Relaxed surfaces of Pd3Bi (Pmma)

Miller indices refer to the conventional cell with roughly a = 9.5 Å, b = 5.8 Å, c = 5.0 Å. A slab's termination, or an adsorbate's site, needn't be the most stable one. Unless it was free, the lattice is the bulk crystal's, which may come from another functional.

A (100) slab with S added as an adsorbate (Bi4Pd12S), relaxed in RPBE with the first 8 atoms held:
17
Lattice="5.1172 0 0 0 5.9266 0 0 0 21.7125" pbc="T T F"
Pd 2.555 1.46 6.048
Bi 0.008 2.963 5.98
Pd 2.555 4.466 6.048
Pd 0.024 0 6.06
Bi 3.308 0 8.397
Pd 0.801 1.477 8.397
Pd 3.286 2.963 8.397
Pd 0.801 4.449 8.397
Bi 5.105 2.963 10.767
Pd 5.103 0 10.863
Pd 2.523 1.46 10.876
Pd 2.523 4.466 10.876
Pd 4.277 1.47 13.192
Pd 4.277 4.456 13.192
Bi 1.805 0 13.304
Pd 1.755 2.963 13.412
S 4.978 2.963 14.81

A (100) slab with S added as an adsorbate (Bi4Pd12S), relaxed in RPBE with the first 8 atoms held:
17
Lattice="5.1172 0 0 0 5.9266 0 0 0 21.7125" pbc="T T F"
Pd 2.555 1.46 6.048
Bi 0.008 2.963 5.98
Pd 2.555 4.466 6.048
Pd 0.024 0 6.06
Bi 3.308 0 8.397
Pd 0.801 1.477 8.397
Pd 3.286 2.963 8.397
Pd 0.801 4.449 8.397
Bi 5.079 2.963 10.749
Pd 5.075 0 10.848
Pd 2.485 1.46 10.863
Pd 2.485 4.467 10.863
Pd 4.208 1.449 13.156
Pd 4.208 4.477 13.156
Bi 1.621 0 13.272
Pd 1.602 2.963 13.389
S 3.539 2.963 14.757

A (100) slab with S added as an adsorbate (Bi4Pd12S), relaxed in RPBE with the first 8 atoms held:
17
Lattice="5.1172 0 0 0 5.9266 0 0 0 21.7125" pbc="T T F"
Bi 1.797 0 5.985
Pd 1.818 2.963 6.041
Pd 4.338 1.495 6.058
Pd 4.338 4.431 6.058
Pd 0 0 8.397
Pd 2.559 1.479 8.397
Bi 0 2.963 8.397
Pd 2.559 4.448 8.397
Bi 3.267 0 10.818
Pd 0.73 1.495 10.831
Pd 0.73 4.432 10.831
Pd 3.228 2.963 10.864
Pd 2.399 1.49 13.202
Pd 2.4 4.437 13.201
Pd 4.976 0 13.336
Bi 5.042 2.963 13.266
S 3.119 0 14.808
